Relaxed point defects in PrSbNi (F-43m)

Each is one defect in a periodic cell, named by the atoms that it adds and removes. Nearby atoms may have rearranged, and its site needn't be the most stable one. Unless it was free, the lattice is the bulk crystal's, which may come from another functional.

One Ni vacancy (Ni19Pr20Sb20), relaxed in r2SCAN+rVV10:
59
Lattice="-3.252 6.504 9.756 9.756 6.504 3.252 3.252 6.504 -9.756" pbc="T T T"
Pr 3.344 6.6 -9.666
Sb 3.182 6.425 -6.429
Sb 6.579 9.835 -6.434
Ni 1.632 8.151 -4.879
Ni 11.405 11.392 -4.895
Sb 3.244 9.742 -3.301
Sb 9.755 9.745 -3.262
Pr 9.737 13.003 -3.253
Pr 3.254 6.489 -3.227
Pr 6.503 9.761 -3.233
Ni 1.643 4.868 -1.603
Ni 4.887 8.118 -1.644
Ni 1.596 11.39 -1.616
Ni 8.13 11.382 -1.626
Sb 3.322 12.929 -0.075
Sb 3.242 6.452 0.013
Pr 6.502 6.496 -0.016
Pr 3.257 9.717 -0.022
Sb 6.505 9.745 0.01
Sb 0.013 9.808 0.01
Pr 9.757 9.761 -0.019
Pr 6.523 13.003 0.001
Sb 9.766 13.019 -0.001
Pr 9.74 16.268 0.002
Pr 3.162 3.156 0.092
Ni 4.868 4.87 1.596
Ni 1.626 8.13 1.626
Ni 8.131 8.109 1.632
Ni 4.854 11.392 1.643
Ni 8.112 14.646 1.617
Pr 0.09 3.156 3.16
Sb 0.01 6.452 3.239
Sb 6.553 6.518 3.244
Sb 3.239 9.808 3.242
Sb 9.681 9.835 3.182
Pr 9.734 13.047 3.247
Pr 3.16 13.104 3.162
Pr 6.529 16.274 3.25
Pr 3.274 6.543 3.257
Pr -0.005 9.717 3.274
Pr 6.479 9.77 3.254
Sb 6.455 13.022 3.26
Ni 1.609 4.868 4.854
Ni 4.896 8.142 4.887
Ni 1.656 11.39 4.868
Ni 8.14 11.374 4.908
Ni 4.876 14.613 4.872
Pr -0.002 6.489 6.479
Sb 3.242 6.515 6.505
Pr 3.268 9.764 6.502
Sb 6.55 9.75 6.507
Sb 3.255 13.014 6.458
Pr 6.506 13 6.52
Sb 0.008 9.742 6.553
Ni 1.62 8.151 8.131
Ni 4.878 11.382 8.13
Ni 8.121 14.622 8.148
Sb 3.206 9.75 9.753
Sb 6.501 13.014 9.802
